Relaxed structures: P42/mnm CoF2(110) on 4H SiC(10-10)

3 cells of CoF2(110) on 2 of SiC(10-10), with [001] along [1-210]; the film is strained by +2.4% and −3.3% in the plane and +1.3% along its normal. The learned potential PET-MAD placed the film on the substrate, for up to three pairs of terminations. DFT then relaxed up to 6 Å on each side of the interface, with the rest of the substrate held and the rest of the film rigid, and the same atoms of each slab alone.

The strained slab of P42/mnm CoF2(110) alone (36 Co and 72 F atoms), relaxed in r2SCAN+rVV10:
108
Lattice="3.074 0 0 0 20.1256 0 0 0 33.6" pbc="T T F"
F 2.593 2.108 7.182
F 2.594 8.817 7.181
F 2.594 15.523 7.182
Co 1.056 2.042 8.368
F 1.056 4.154 8.355
F 1.056 6.672 8.397
Co 1.057 8.751 8.367
F 1.056 10.862 8.356
F 1.056 13.381 8.396
Co 1.057 15.459 8.368
F 1.059 17.572 8.357
F 1.058 20.089 8.396
Co 2.593 5.392 8.54
Co 2.593 12.101 8.539
Co 2.596 18.81 8.54
F 2.593 2.063 9.788
F 2.594 8.77 9.788
F 2.593 15.478 9.789
F 2.592 5.414 10.513
F 2.593 12.124 10.513
F 2.593 18.833 10.514
F 1.056 0.718 11.819
Co 2.592 2.054 11.789
F 1.056 3.395 11.807
Co 1.055 5.409 11.839
F 1.056 7.425 11.821
Co 2.593 8.762 11.789
F 1.056 10.105 11.809
Co 1.056 12.12 11.839
F 1.055 14.136 11.82
Co 2.592 15.472 11.789
F 1.055 16.813 11.809
Co 1.056 18.827 11.84
F 2.592 5.411 13.132
F 2.592 12.12 13.132
F 2.592 18.828 13.132
F 2.593 2.054 13.831
F 2.593 8.762 13.831
F 2.593 15.471 13.831
F 1.055 0.025 15.143
Co 1.056 2.055 15.141
F 1.056 4.086 15.139
Co 2.593 5.41 15.141
F 1.055 6.733 15.143
Co 1.056 8.764 15.141
F 1.056 10.795 15.139
Co 2.593 12.118 15.141
F 1.055 13.442 15.143
Co 1.056 15.472 15.141
F 1.056 17.503 15.139
Co 2.593 18.827 15.141
F 2.592 2.057 16.451
F 2.592 8.765 16.451
F 2.592 15.474 16.451
F 2.593 5.408 17.15
F 2.593 12.117 17.15
F 2.593 18.825 17.15
F 1.056 0.732 18.458
Co 2.593 2.055 18.46
F 1.055 3.379 18.462
Co 1.056 5.41 18.46
F 1.056 7.441 18.458
Co 2.593 8.764 18.46
F 1.055 10.087 18.462
Co 1.056 12.118 18.46
F 1.056 14.149 18.458
Co 2.593 15.473 18.46
F 1.055 16.796 18.462
Co 1.056 18.827 18.46
F 2.592 5.411 19.77
F 2.592 12.12 19.77
F 2.592 18.828 19.77
F 2.593 2.054 20.469
F 2.593 8.762 20.469
F 2.593 15.471 20.469
Co 1.056 2.054 21.748
Co 1.056 8.763 21.748
Co 1.056 15.471 21.748
F 1.055 0.031 21.783
F 1.056 4.079 21.781
Co 2.592 5.409 21.827
F 1.055 6.739 21.783
F 1.056 10.787 21.781
Co 2.592 12.117 21.827
F 1.055 13.448 21.783
F 1.056 17.496 21.781
Co 2.592 18.826 21.827
F 2.593 2.055 23.073
F 2.593 8.764 23.073
F 2.593 15.472 23.073
F 2.592 5.412 23.833
F 2.592 12.121 23.833
F 2.592 18.829 23.833
Co 2.596 2.058 25.043
Co 2.596 8.767 25.043
Co 2.596 15.475 25.043
F 1.06 0.812 25.254
F 1.058 3.302 25.252
Co 1.057 5.41 25.271
F 1.06 7.521 25.254
F 1.058 10.011 25.252
Co 1.057 12.118 25.271
F 1.06 14.229 25.254
F 1.058 16.719 25.252
Co 1.057 18.827 25.271
F 2.593 5.415 26.428
F 2.593 12.123 26.428
F 2.593 18.832 26.428
